Relaxed structures: amorphous SiO2/HfO2 with an oxide layer of 75% Cs and 25% Sm

Each slab has the added oxide between SiO2 below and HfO2 above. Learned potentials melted, quenched and relaxed it. DFT then relaxed only its middle, for up to 12 steps.

A slab (Cs6Hf24O102Si24Sm2), relaxed in r2SCAN:
158
Lattice="10.5 0 0 0 10.5 0 0 0 30" pbc="T T F"
O 3.003 5.303 5.081
O 2.218 7.992 5.115
O 0.328 6.162 5.314
O 0.389 10.054 5.351
O 3.007 0.001 5.644
O 3.948 2.685 5.635
Si 1.937 6.441 5.619
O 8.006 0.011 5.772
O 9.13 8.247 5.84
Si 4.059 4.326 5.927
O 5.602 4.932 5.861
Si 1.809 9.397 5.877
O 8.254 5.712 6.079
Si 9.46 9.825 6.135
Si 9.542 6.713 6.192
Si 3.913 1.186 6.354
O 5.473 0.71 6.51
Si 6.841 5.403 6.859
Si 6.946 0.243 7.016
O 2.064 6.485 7.245
O 3.537 4.511 7.408
O 1.465 8.93 7.439
O 9.767 10.467 7.625
O 6.519 6.773 7.682
O 10.076 6.903 7.719
O 3.166 1.264 7.799
O 7.048 4.171 7.914
O 6.835 9.361 7.886
O 7.665 1.368 7.967
Si 1.074 7.456 8.08
Si 9.141 1.09 8.641
Si 6.793 7.977 8.741
O 10.055 2.446 8.877
Si 3.451 4.325 8.977
Si 3.012 0.762 9.334
O 2.076 3.529 9.324
Si 6.534 3.875 9.438
O 3.481 9.715 9.442
O 4.895 3.774 9.478
O 8.147 7.764 9.514
O 3.334 5.751 9.723
O 1.315 7.526 9.651
O 5.56 8.143 9.843
O 1.5 1.074 9.863
Si 0.85 2.589 9.857
O 9.175 0.343 10.075
O 7.119 2.549 10.141
O 6.98 5.112 10.392
O 3.88 1.519 10.491
Si 2.424 6.773 10.539
Si 4.368 8.938 10.573
O 6.79 10.388 10.988
O 9.505 5.747 11.126
Sm 8.444 8.915 11.232
Si 7.055 1.413 11.305
O 3.42 7.796 11.256
O 0.522 3.142 11.381
Si 7.95 5.572 11.627
O 1.612 6.026 11.692
O 4.452 9.907 11.888
Si 4.391 1.03 11.96
O 5.732 1.863 12.235
Si 0.077 6.366 12.189
O 7.435 6.913 12.306
O 8.268 1.639 12.371
Cs 4.805 5.212 12.536
O 10.301 7.884 12.541
Cs 0.77 0.068 12.645
O 7.933 4.283 12.691
Si 0.556 3.697 12.933
O 3.363 1.331 13.189
Si 8.343 2.88 13.421
O 0.105 5.223 13.386
O 2.041 3.519 13.533
O 9.973 2.822 13.764
Si 3.078 2.495 14.321
O 4.374 3.338 14.69
O 7.566 2.628 14.771
O 2.285 1.901 15.603
Cs 2.317 5.654 15.902
Sm 5.958 2.853 16.308
Cs 8.793 6.402 16.414
Cs 9.748 1.839 16.668
O 4.617 1.304 17.094
O 4.205 3.98 17.39
Hf 2.95 2.216 17.545
O 7.564 3.82 17.602
O 1.37 3.621 17.73
Cs 4.546 9.147 17.911
O 9.778 9.148 18.041
O 2.192 0.678 18.819
O 6.738 0.2 19.078
O 10.045 5.912 19.059
O 6.181 5.641 19.195
Hf 4.478 4.464 19.285
O 2.757 5.62 19.253
Hf 0.769 9.692 19.318
O 9.743 0.719 19.389
O 9.633 3.438 19.509
Hf 7.687 4.087 19.519
Hf 0.93 4.402 19.468
Hf 8.372 9.648 19.5
O 3.254 2.907 19.614
O 2.088 8.265 19.573
O 5.884 3.023 19.715
O 7.697 7.824 20.036
O 4.6 7.957 20.629
O 10.028 8.699 20.605
Hf 6.341 1.299 20.719
Hf 2.623 1.452 20.804
Hf 6.158 6.817 20.834
Hf 9.611 6.798 20.752
Hf 2.859 6.923 20.778
Hf 9.779 1.934 20.907
O 7.887 2.653 21.041
O 1.098 2.904 20.97
O 4.457 0.612 21.222
O 7.987 5.522 21.235
O 7.997 0.115 21.332
O 1.031 0.258 21.252
O 4.483 5.431 21.268
O 0.97 5.816 21.255
O 2.733 1.463 22.948
O 6.23 1.464 22.945
O 9.731 1.465 22.945
O 2.733 6.711 22.932
O 6.237 6.714 22.931
O 9.74 6.711 22.929
O 2.736 4.181 23.131
O 6.235 4.184 23.124
O 9.735 4.184 23.129
O 2.735 9.436 23.136
O 6.233 9.438 23.14
O 9.736 9.438 23.133
Hf 0.985 0.052 23.427
Hf 4.484 0.053 23.432
Hf 7.985 0.053 23.429
Hf 0.986 5.298 23.412
Hf 4.485 5.3 23.41
Hf 7.985 5.302 23.41
Hf 2.735 2.716 24.53
Hf 6.234 2.72 24.525
Hf 9.733 2.717 24.527
Hf 2.734 7.96 24.52
Hf 6.235 7.962 24.521
Hf 9.737 7.96 24.517
O 0.98 1.418 24.902
O 4.486 1.421 24.905
O 7.982 1.423 24.901
O 0.985 3.861 24.945
O 4.486 3.865 24.946
O 7.982 3.867 24.944
O 0.984 6.662 24.888
O 4.488 6.668 24.883
O 7.987 6.669 24.883
O 0.985 9.105 24.949
O 7.988 9.109 24.95
O 4.481 9.108 24.954

A slab (Cs6Hf24O102Si24Sm2), relaxed in r2SCAN:
158
Lattice="10.5 0 0 0 10.5 0 0 0 30" pbc="T T F"
O 7.656 1.917 5.346
O 2.867 2.865 5.311
O 5.545 3.432 5.277
O 0.218 3.483 5.272
O 0.972 0.906 5.409
O 0.403 8.743 5.466
O 8.999 10.304 5.465
O 10.279 6.094 5.583
O 8.203 4.44 5.682
Si 1.363 2.436 5.799
Si 7.058 3.302 5.894
Si 9.795 4.607 6.033
O 2.228 7.192 5.995
Si 0.024 10.211 5.987
Si 7.805 0.562 6.211
Si 4.264 2.882 6.157
Si 0.621 7.326 6.206
O 6.435 10.212 6.206
O 4.045 9.175 6.456
O 4.459 1.349 6.685
Si 3.308 7.849 7.004
Si 5.028 10.358 6.989
O 4.31 6.599 7.294
O 1.403 2.57 7.421
O 4.238 3.925 7.414
O 6.815 3.069 7.465
O 10.083 4.404 7.644
O 0.079 10.281 7.624
O 8.265 0.832 7.756
O 2.075 5.135 7.826
O 0.199 7.421 7.79
Si 3.682 5.298 8.048
Si 1.043 3.939 8.22
O 2.537 8.238 8.393
O 5.268 10.115 8.568
Si 9.358 0.05 8.677
Si 6.433 3.24 8.974
Si 1.122 7.789 9.115
O 8.619 9.15 9.076
O 6.473 4.828 9.308
O 5.051 2.538 9.467
O 3.881 5.609 9.634
O 1.167 3.515 9.736
O 9.772 0.998 9.942
O 7.554 2.537 9.909
O 0.599 9.104 9.976
Si 5.239 9.576 10.083
O 4.467 8.182 10.239
O 1.157 6.642 10.267
O 7.786 6.855 10.253
Si 8.028 8.454 10.399
Si 6.891 5.579 10.675
Si 4.196 6.679 10.831
O 6.694 9.303 10.759
O 4.587 0.316 10.913
Si 4.659 1.943 10.922
Si 1.816 3.367 11.209
O 3.19 2.451 11.315
Si 10.026 1.4 11.496
Si 7.42 2.823 11.489
O 5.606 6.138 11.479
O 9.069 8.589 11.626
Si 0.148 9.05 11.556
O 7.586 4.448 11.656
O 2.128 4.761 11.82
O 5.901 2.374 11.947
O 0.648 2.464 11.909
Si 1.494 6.407 11.991
O 3.164 6.871 12.03
O 0.019 0.046 12.242
O 8.611 1.958 12.175
O 1.163 8.201 12.386
O 0.443 5.975 13.105
Cs 3.355 9.793 13.38
Cs 8.246 6.499 13.755
Cs 4.883 5.332 14.933
Cs 8.468 0.469 15.085
O 5.253 0.243 15.585
Cs 0.514 4.322 15.631
Cs 0.656 8.303 15.575
O 6.605 7.674 15.882
O 3.694 7.782 15.992
O 6.926 3.088 16.168
O 9.138 6.678 16.282
O 3.732 3.15 16.446
Hf 5.208 8.928 16.494
Hf 5.314 1.988 16.59
Hf 7.817 7.211 17.522
O 6.894 5.331 17.948
O 9.491 4.536 18.01
O 9.132 8.915 17.981
O 1.711 9.036 18.046
O 6.667 9.141 17.953
O 6.695 1.503 18.109
O 1.678 1.679 18.137
O 9.262 1.667 18.146
Hf 7.842 3.471 18.064
Sm 3.015 7.09 18.194
O 4.243 1.556 18.326
O 4.096 5.078 18.336
O 4.255 9.043 18.295
Hf 3.024 3.302 18.531
Hf 8.115 0.029 18.69
Hf 2.695 0.054 18.812
O 1.073 6.454 18.869
O 1.343 3.655 19.595
O 6.65 7.131 19.611
Hf 0.165 1.816 19.725
O 6.568 3.506 19.712
Hf 10.337 5.133 19.738
Hf 5.607 5.384 19.691
Sm 0.143 8.568 19.658
Hf 5.549 1.685 19.939
Hf 5.551 8.777 19.886
O 1.359 0.143 20.187
O 9.332 0.064 20.246
O 4.174 7.038 20.22
O 6.7 10.469 20.191
O 4.053 3.234 20.26
O 9.321 3.337 20.32
O 9.309 6.796 20.285
O 4.131 10.495 20.342
O 0.028 1.696 21.947
O 5.277 1.695 21.945
O 0.029 5.196 21.948
O 5.279 5.197 21.947
O 0.029 8.695 21.947
O 5.279 8.695 21.948
O 2.75 1.693 22.142
O 8.001 1.693 22.141
O 2.75 5.192 22.142
O 8.001 5.192 22.143
O 2.751 8.691 22.143
O 8 8.692 22.142
Hf 3.864 3.442 22.43
Hf 9.116 3.442 22.431
Hf 3.865 6.942 22.432
Hf 9.115 6.943 22.431
Hf 3.863 10.442 22.43
Hf 9.114 10.443 22.429
Hf 1.278 1.691 23.531
Hf 6.527 1.691 23.531
Hf 1.278 5.191 23.533
Hf 6.529 5.191 23.532
Hf 1.279 8.689 23.532
Hf 6.528 8.69 23.531
O 5.233 3.445 23.902
O 10.482 3.445 23.905
O 5.232 6.945 23.906
O 10.482 6.946 23.907
O 5.232 10.446 23.903
O 10.483 10.445 23.904
O 2.424 3.441 23.956
O 7.674 3.441 23.955
O 2.423 6.939 23.955
O 7.673 6.94 23.954
O 2.424 10.441 23.953
O 7.674 10.44 23.953

A slab (Cs6Hf24O102Si24Sm2), relaxed in r2SCAN:
158
Lattice="10.5 0 0 0 10.5 0 0 0 30" pbc="T T F"
O 1.528 5.65 5.199
O 10.086 7.745 5.298
O 4.692 8.739 5.34
O 2.846 0.21 5.448
O 2.357 2.89 5.4
O 7.409 8.107 5.387
O 0.362 1.265 5.474
O 3.949 4.829 5.824
O 2.122 8.178 5.819
Si 0.961 7.053 5.88
O 8.904 10.155 5.868
Si 1.901 1.433 5.962
Si 2.369 4.428 5.954
Si 8.849 8.543 6.019
Si 3.306 9.261 6.046
O 8.444 2.309 6.099
O 6.804 4.389 6.112
Si 5.981 8.136 6.15
Si 9.491 1.085 6.319
Si 5.364 5.053 6.593
O 5.612 6.641 6.633
Si 8.04 3.655 6.923
O 9.398 4.539 7.175
O 1.598 4.3 7.409
O 0.579 6.617 7.397
O 6.166 9.104 7.458
O 1.927 1.31 7.595
O 8.875 8.168 7.593
O 3.611 9.394 7.646
O 9.86 1.13 7.907
Si 0.256 5.11 7.913
O 5.057 4.369 8.024
O 7.438 3.297 8.4
Si 4.966 9.235 8.537
Si 0.757 1.27 8.711
Si 6.213 4.138 9.117
Si 8.738 7.821 9.173
O 4.794 7.801 9.313
O 0.454 4.62 9.447
O 9.284 6.28 9.384
O 1.074 10.406 9.574
O 5.14 10.444 9.617
O 6.519 5.621 9.681
O 7.244 8.057 9.732
O 0.932 2.168 10.062
Si 5.998 7.088 10.146
O 5.592 3.263 10.28
O 9.599 8.269 10.545
Si 0.752 3.704 10.704
Si 1.51 0.544 11.015
Si 9.813 6.663 10.961
O 3.114 0.76 11.119
Si 4.675 0.286 11.157
O 2.198 3.867 11.353
O 0.791 6.374 11.519
O 9.906 3.557 11.571
O 5.577 7.044 11.699
O 5.612 1.413 11.92
Si 5.793 3.043 11.854
O 8.737 5.88 11.92
O 2.995 7.701 12.109
O 4.874 9.508 12.082
O 0.637 0.384 12.261
O 7.277 3.589 12.33
Si 8.809 4.327 12.533
Si 4.534 7.989 12.615
O 4.574 3.753 12.671
Si 2.905 3.905 12.841
Si 1.805 6.805 12.795
Cs 8.351 0.119 13.344
O 2.574 5.43 13.331
O 2.303 2.813 13.798
O 9.297 4.298 14.022
O 1.015 7.482 13.97
O 4.77 7.83 14.151
Cs 1.63 10.187 14.744
Cs 6.23 5.444 14.755
Sm 0.623 3.357 15.443
O 9.818 1.568 15.628
Cs 4.543 1.885 15.728
Cs 9.489 6.796 16.034
Cs 2.969 6.842 16.235
O 7.027 0.581 16.366
O 2.567 4.002 16.646
O 6.76 3.471 16.738
Hf 8.281 2.033 16.826
O 9.673 4.055 16.882
Sm 6.659 9.765 18.267
O 4.408 0.034 18.396
O 4.627 2.896 18.448
O 4.697 5.482 18.434
O 1.13 8.329 18.444
O 8.453 8.346 18.355
O 8.605 0.559 18.461
O 1.136 5.573 18.531
O 1.149 0.328 18.628
O 1.066 3.016 18.597
Hf 2.858 4.09 18.598
Hf 6.388 4.106 18.63
O 8.082 5.561 18.569
O 8.218 3.009 18.698
Hf 9.928 4.251 18.874
Hf 9.998 9.474 19.023
Hf 2.751 9.63 19
O 6.211 7.878 19.627
O 3.141 7.92 19.923
Hf 4.681 1.598 20.031
Hf 8.089 6.92 19.984
Hf 4.731 6.6 20.119
Hf 1.188 6.822 20.053
Hf 1.113 1.725 20.151
Hf 8.18 1.656 20.202
O 2.932 2.672 20.247
O 6.356 2.764 20.251
O 6.487 0.254 20.386
O 9.941 8.022 20.392
O 9.907 2.805 20.464
O 2.892 5.444 20.511
O 9.929 5.547 20.523
O 2.897 0.181 20.619
O 9.913 0.236 20.626
O 6.431 5.47 20.573
O 1.17 1.38 22.227
O 4.671 1.379 22.229
O 8.173 1.381 22.229
O 1.173 6.628 22.227
O 4.671 6.629 22.224
O 8.171 6.631 22.226
O 1.175 4.102 22.423
O 4.673 4.102 22.424
O 8.173 4.104 22.422
O 1.177 9.353 22.425
O 4.674 9.352 22.424
O 8.173 9.354 22.423
Hf 2.924 5.217 22.711
Hf 6.423 5.217 22.71
Hf 9.924 5.217 22.709
Hf 2.926 10.467 22.714
Hf 6.424 10.468 22.713
Hf 9.925 10.467 22.712
Hf 1.174 2.631 23.812
Hf 4.674 2.632 23.813
Hf 8.174 2.632 23.812
Hf 1.175 7.88 23.811
Hf 4.673 7.879 23.811
Hf 8.172 7.881 23.811
O 2.922 1.339 24.184
O 6.423 1.339 24.184
O 9.924 1.335 24.184
O 2.924 3.78 24.241
O 6.424 3.779 24.238
O 9.924 3.776 24.234
O 2.926 6.588 24.181
O 6.422 6.588 24.181
O 9.922 6.585 24.181
O 2.924 9.029 24.243
O 6.423 9.028 24.239
O 9.924 9.025 24.234

A slab (Cs6Hf24O102Si24Sm2), relaxed in r2SCAN:
158
Lattice="10.5 0 0 0 10.5 0 0 0 30" pbc="T T F"
O 2.196 9.582 5.179
O 3.457 1.497 5.318
O 4.907 9.695 5.338
O 2.229 6.995 5.464
O 3.56 4.339 5.561
O 10.252 8.343 5.694
Si 3.481 10.419 5.749
Si 1.383 8.343 5.898
O 7.583 8.795 5.949
Si 3.714 2.834 6.248
Si 2.72 5.62 6.228
Si 6.082 9.27 6.414
O 9.355 0.16 6.534
O 10.402 2.577 6.459
O 1.267 4.969 6.548
Si 9.071 9.065 6.605
O 5.261 2.635 6.768
O 6.335 0.138 7.229
Si 0.986 3.529 7.223
Si 9.438 1.567 7.315
O 2.467 2.821 7.345
O 5.471 8.047 7.278
O 3.37 10.364 7.39
O 7.912 2.169 7.468
O 3.667 6.087 7.474
O 1.453 8.596 7.504
Si 6.341 1.71 7.585
O 9.073 8.654 8.194
Si 4.519 7.212 8.287
Si 2.511 9.425 8.408
O 0.241 3.894 8.596
O 10.253 1.353 8.709
O 9.43 6.233 8.934
O 3.45 8.221 8.998
O 6.055 1.629 9.262
Si 9.085 7.688 9.508
Si 0.019 5.171 9.599
O 5.216 6.684 9.585
O 1.748 10.234 9.574
O 6.418 4.492 9.664
Si 0.903 1.123 9.789
O 2.027 2.249 10.057
O 1.296 5.842 10.194
Si 6.529 6.045 10.22
O 7.596 7.233 10.183
O 9.62 4.316 10.713
O 9.868 8.394 10.688
Si 6.344 1.356 10.86
O 3.904 3.945 10.968
Si 5.541 4.08 11.028
O 0.101 0.863 11.163
O 7.874 0.882 11.202
Si 2.62 2.977 11.384
O 5.261 0.371 11.603
O 6.169 2.769 11.672
O 5.999 5.534 11.737
Si 9.238 1.08 12.088
Si 10.214 3.954 12.147
Cs 3.094 6.596 12.141
O 1.355 3.665 12.15
Sm 0.764 9.214 12.207
O 3.232 1.924 12.436
O 9.426 2.593 12.665
O 3.009 9.828 12.719
Si 4.061 0.54 12.773
O 9.829 5.121 13.149
Cs 7.631 8.017 13.079
O 9.504 10.433 13.166
O 0.489 7.526 13.502
O 4.772 0.761 14.242
Si 10.378 6.222 14.263
O 1.19 5.348 14.841
Cs 1.083 2.034 15.012
O 9.149 6.553 15.202
O 4.997 3.092 15.604
Si 4.776 1.486 15.79
Cs 4.827 8.559 15.777
Cs 8.119 3.928 15.959
Cs 9.306 9.191 16.206
Si 1.808 5.356 16.34
O 3.195 6.258 16.441
O 3.356 1.085 16.476
O 5.97 0.842 16.705
O 2.47 3.932 16.718
Hf 4.472 4.434 17.056
O 6.024 5.71 17.112
O 0.71 5.976 17.333
O 0.513 0.49 17.552
Hf 2.399 0.921 18.355
O 5.104 3.024 18.382
O 8.091 10.406 18.523
O 0.818 2.745 18.619
Sm 2.627 7.115 18.599
O 4.847 8.063 18.603
O 0.54 8.246 18.626
O 8.055 2.427 18.713
O 8.037 7.415 18.728
Hf 6.343 1.16 18.751
O 2.688 9.475 18.794
O 4.164 5.364 19.042
Hf 6.167 6.57 18.962
Hf 10.003 6.594 19.025
Hf 9.854 1.182 19.052
O 4.344 0.697 19.28
O 9.377 4.785 19.568
O 1.253 5.748 19.872
O 1.333 0.704 20.07
Hf 0.916 3.833 20.229
Hf 4.659 3.782 20.233
O 6.47 4.997 20.188
Hf 8.005 9.061 20.157
Hf 4.505 9.311 20.17
Hf 7.98 3.64 20.327
Hf 1.001 9.261 20.311
O 6.351 10.255 20.283
O 9.642 10.224 20.471
O 2.806 3.072 20.621
O 6.232 2.467 20.716
O 6.234 7.789 20.732
O 9.757 2.555 20.797
O 9.747 7.694 20.763
O 2.789 8.085 20.788
O 1.008 3.788 22.416
O 4.507 3.787 22.418
O 8.01 3.789 22.417
O 1.008 9.037 22.399
O 4.505 9.035 22.398
O 8.007 9.036 22.4
O 1.01 1.265 22.607
O 4.512 1.263 22.607
O 8.011 1.265 22.608
O 1.008 6.51 22.599
O 4.51 6.511 22.601
O 8.009 6.51 22.6
Hf 2.761 2.379 22.903
Hf 6.261 2.379 22.904
Hf 9.76 2.381 22.903
Hf 2.759 7.628 22.883
Hf 6.26 7.627 22.883
Hf 9.76 7.626 22.883
Hf 1.009 5.046 23.996
Hf 4.509 5.047 23.997
Hf 8.009 5.047 23.997
Hf 1.01 10.29 23.986
Hf 4.51 10.289 23.986
Hf 8.011 10.29 23.987
O 6.258 9.001 24.35
O 2.761 0.94 24.423
O 6.262 0.94 24.425
O 9.76 0.939 24.425
O 2.757 3.755 24.372
O 6.259 3.755 24.371
O 9.758 3.755 24.372
O 2.758 6.196 24.416
O 6.259 6.197 24.418
O 9.759 6.196 24.418
O 2.76 9.002 24.351
O 9.762 9 24.351

A slab (Cs6Hf24O102Si24Sm2), relaxed in r2SCAN:
158
Lattice="10.5 0 0 0 10.5 0 0 0 30" pbc="T T F"
O 2.8 1.732 5.068
O 3.78 4.45 5.161
O 2.109 9.531 5.301
O 5.702 6.305 5.416
O 2.849 6.98 5.493
Si 4.111 5.93 5.812
Si 3.501 2.99 5.851
O 8.087 7.658 5.887
Si 2.239 0.499 5.999
Si 1.842 8.138 6.142
O 0.204 7.961 6.199
O 4.866 2.257 6.341
O 8.111 5.045 6.289
Si 7.133 6.383 6.289
O 0.777 1.049 6.426
O 9.102 10.183 6.404
O 8.94 2.442 6.714
Si 9.228 8.556 6.656
Si 9.775 1.052 7.013
O 2.535 3.349 7.115
O 3.264 0.193 7.28
Si 8.142 3.76 7.314
O 4.159 5.885 7.436
O 6.579 3.515 7.592
O 2.259 8.384 7.711
Si 5.511 2.351 7.815
O 6.653 6.576 7.831
O 4.837 8.443 7.845
O 8.918 8.432 8.247
Si 3.508 9.333 8.174
Si 5.133 6.892 8.279
O 6.283 1.079 8.461
O 9.939 0.973 8.633
Si 2.794 3.078 8.684
O 8.663 4.085 8.825
O 4.367 2.756 8.884
Si 9.318 9.876 9.155
O 1.876 1.928 9.333
O 2.517 4.428 9.566
O 3.512 9.74 9.715
O 0.346 6.509 9.884
O 4.953 6.679 9.855
O 7.986 10.289 9.937
Si 6.88 0.976 10.007
O 10.344 9.245 10.231
Si 8.006 3.948 10.287
O 7.599 2.371 10.505
O 6.56 4.674 10.519
Si 0.507 7.883 10.777
Si 1.408 1.856 10.929
Si 5.422 5.702 11.058
O 5.895 0.477 11.156
Si 2.637 4.359 11.186
Si 2.848 9.696 11.187
O 10.453 2.248 11.302
O 9.086 4.735 11.257
Si 10.411 5.668 11.268
O 2.006 8.284 11.254
O 1.756 0.342 11.442
O 4.077 4.973 11.64
O 2.578 2.815 11.666
O 1.306 5.053 11.847
O 10.215 7.144 12.055
O 6.113 6.502 12.256
O 3.927 9.845 12.355
Si 5.453 10.409 12.662
Cs 8.984 0.532 12.854
O 6.274 9.002 13.011
Si 5.781 7.524 13.506
O 5.703 0.986 13.769
O 4.212 7.431 13.891
Cs 6.78 3.862 13.989
Cs 1.215 8.546 14.334
O 6.501 6.906 14.828
Cs 2.021 3.22 14.917
O 9.703 3.839 15.306
Hf 4.239 6.435 15.717
O 4.492 4.555 16.175
O 2.358 6.768 16.166
O 9.871 6.477 16.338
Si 9.797 4.823 16.547
Cs 8.083 1.598 16.607
Sm 7.435 6.921 16.976
O 5.108 7.129 17.25
O 0.756 8.952 17.215
Cs 4.603 10.024 17.22
O 0.72 4.628 17.401
O 8.345 4.686 17.398
O 7.891 8.952 17.501
Hf 1.039 7.004 17.643
Sm 4.542 4.699 18.485
O 2.472 0.683 18.819
O 9.709 0.689 18.94
O 2.546 5.902 18.925
O 6.617 0.484 18.975
O 6.547 5.901 19.028
Hf 0.939 9.928 18.962
O 10.077 6.213 19.08
O 6.179 3.22 19.198
O 2.893 3.335 19.314
O 9.76 3.426 19.287
Hf 8.191 9.715 19.279
Hf 7.912 4.314 19.439
O 1.878 8.202 19.446
Hf 1.085 4.389 19.474
O 9.973 8.825 19.884
O 4.593 8.073 20.355
O 7.737 8.059 20.389
Hf 6.384 1.62 20.53
Hf 2.657 1.682 20.506
Hf 2.922 7.013 20.632
Hf 9.776 1.855 20.671
Hf 6.124 6.939 20.719
Hf 9.641 7.104 20.752
O 8.001 2.831 20.886
O 1.018 2.88 20.906
O 1.018 0.362 20.993
O 4.51 1.039 21.035
O 4.493 5.579 20.98
O 8.07 0.358 21.084
O 8.112 5.615 21.05
O 1.035 5.84 21.083
O 2.773 3.857 22.66
O 6.273 3.856 22.662
O 9.773 3.858 22.663
O 2.773 9.106 22.661
O 6.272 9.107 22.661
O 9.772 9.108 22.66
O 2.773 1.133 22.856
O 6.274 1.134 22.858
O 9.773 1.135 22.857
O 2.773 6.384 22.858
O 6.274 6.383 22.858
O 9.774 6.386 22.854
Hf 1.022 0.021 23.143
Hf 4.523 0.021 23.145
Hf 8.022 0.022 23.145
Hf 1.022 5.272 23.146
Hf 4.523 5.271 23.146
Hf 8.024 5.271 23.145
Hf 2.773 2.607 24.244
Hf 6.273 2.608 24.246
Hf 9.773 2.607 24.246
Hf 2.774 7.857 24.245
Hf 6.275 7.856 24.245
Hf 9.774 7.856 24.244
O 1.026 3.902 24.618
O 4.519 3.902 24.619
O 8.02 3.903 24.62
O 1.021 9.152 24.616
O 4.523 9.151 24.618
O 8.022 9.152 24.618
O 1.022 1.461 24.668
O 4.523 1.461 24.669
O 8.024 1.463 24.67
O 1.022 6.711 24.67
O 4.524 6.711 24.67
O 8.026 6.711 24.67

A slab (Cs6Hf24O102Si24Sm2), relaxed in r2SCAN:
158
Lattice="10.5 0 0 0 10.5 0 0 0 31" pbc="T T F"
O 2.996 5.014 5.438
O 5.366 3.873 5.839
O 5.246 6.572 5.779
Si 4.455 5.193 6.141
O 0.257 4.085 6.402
O 7.318 8.254 6.373
Si 1.819 4.564 6.505
O 7.016 1.911 6.577
O 10.146 8.079 6.727
Si 5.887 7.631 6.863
O 3.101 0.407 6.959
O 2.465 3.141 7.027
Si 5.922 2.995 7.099
O 4.772 8.794 7.116
O 1.563 6.036 7.169
Si 8.675 8.676 7.211
O 8.685 10.321 7.26
O 2.119 8.527 7.545
Si 8.118 1.306 7.612
Si 0.922 7.451 7.608
Si 3.167 1.871 7.707
O 9.255 2.443 7.723
Si 3.418 9.474 7.692
O 4.248 5.209 7.799
O 4.739 2.2 7.855
Si 10.026 3.853 7.856
O 6.521 4.073 8.19
O 6.17 6.789 8.237
O 9.201 5.213 8.256
O 8.483 7.932 8.637
Si 5.619 5.339 8.709
O 7.323 1.287 9.026
O 0.644 3.569 9.01
O 0.328 7.123 9.101
O 2.486 1.594 9.162
Si 9.276 6.598 9.155
O 3.622 9.763 9.295
Si 1.469 2.589 10.023
O 5.341 5.324 10.312
Si 6.627 1.514 10.454
O 0.176 1.666 10.574
O 5.79 2.873 10.623
O 9.088 6.078 10.683
Si 4.369 9.692 10.742
O 5.517 0.405 10.782
O 5.502 8.449 10.956
O 2.192 3.385 11.148
Cs 2.423 6.269 11.133
O 7.958 1.784 11.372
Si 5.834 4.231 11.457
Si 9.527 2.02 11.63
O 7.836 9.692 11.838
O 7.32 4.64 11.907
O 3.299 9.577 11.858
Si 8.845 5.074 11.953
O 9.667 3.634 12.053
Si 6.508 8.779 12.162
O 9.796 0.85 12.81
O 5.013 4.178 12.845
O 7.124 7.42 12.814
Cs 2.456 1.362 13.092
Si 8.749 10.126 13.127
O 9.201 5.971 13.282
O 5.728 9.547 13.395
O 9.362 8.688 13.632
O 5.625 1.734 13.727
Si 8.412 7.322 13.842
Si 6.161 0.328 14.31
O 7.799 0.264 14.289
Si 5.177 3.251 14.294
Cs 4.811 6.616 14.755
O 3.747 3.254 14.957
Cs 9.26 2.823 15.18
O 6.394 3.835 15.186
O 7.879 7.244 15.326
O 5.595 0.058 15.799
Cs 2.395 0.291 16.776
Cs 2.087 4.465 16.843
O 7.416 1.467 17.222
Si 6.051 0.647 17.298
O 0.228 2.022 17.444
Sm 6.932 3.761 17.43
Sm 7.315 7.125 17.546
O 5.516 5.626 17.647
O 4.939 1.773 17.764
O 8.55 5.362 17.801
O 5.891 9.81 18.245
Hf 10.128 1.929 19.213
O 0.61 3.959 19.323
O 0.847 10.464 19.31
O 3.353 3.847 19.433
O 0.576 7.222 19.375
O 3.435 7.308 19.421
O 8.565 7.495 19.44
O 8.812 0.177 19.496
O 8.601 3.486 19.451
O 5.888 3.754 19.493
O 5.943 7.336 19.476
O 3.608 0.254 19.575
Hf 9.838 5.469 19.629
Hf 4.794 5.57 19.642
Hf 4.521 2.171 19.717
Hf 4.692 8.966 19.791
Hf 10.058 8.98 19.903
O 6.167 1.721 20.794
O 0.954 1.98 20.866
Hf 1.941 3.82 20.949
Hf 2.074 0.238 20.97
Hf 7.552 0.29 21.049
Hf 7.341 3.649 20.99
Hf 2.038 7.188 20.965
Hf 7.282 7.301 21.029
O 6.207 9.185 21.095
O 0.817 5.533 21.21
O 6.184 5.527 21.154
O 8.666 5.468 21.326
O 0.934 8.957 21.342
O 3.4 5.533 21.402
O 8.618 1.995 21.55
O 3.393 2.055 21.455
O 3.448 8.966 21.45
O 8.729 8.975 21.505
O 2.256 0.258 23.127
O 7.507 0.258 23.117
O 2.257 3.736 23.126
O 7.508 3.735 23.118
O 2.269 7.246 23.122
O 7.521 7.246 23.113
O 4.785 0.248 23.322
O 10.037 0.248 23.323
O 4.786 3.741 23.322
O 10.037 3.741 23.324
O 4.796 7.245 23.31
O 10.048 7.245 23.314
Hf 3.669 1.995 23.613
Hf 8.92 1.994 23.606
Hf 3.681 5.494 23.604
Hf 8.933 5.492 23.6
Hf 3.68 8.995 23.606
Hf 8.933 8.995 23.598
Hf 1.011 0.246 24.714
Hf 6.264 0.247 24.705
Hf 1.012 3.741 24.713
Hf 6.264 3.741 24.706
Hf 1.018 7.243 24.707
Hf 6.27 7.244 24.698
O 2.307 1.997 25.095
O 5.116 1.996 25.135
O 7.557 1.996 25.086
O 10.363 1.994 25.136
O 2.315 5.494 25.077
O 5.125 5.499 25.127
O 7.565 5.493 25.068
O 10.374 5.497 25.131
O 2.314 8.997 25.078
O 5.126 8.992 25.128
O 7.566 8.998 25.067
O 10.373 8.991 25.129
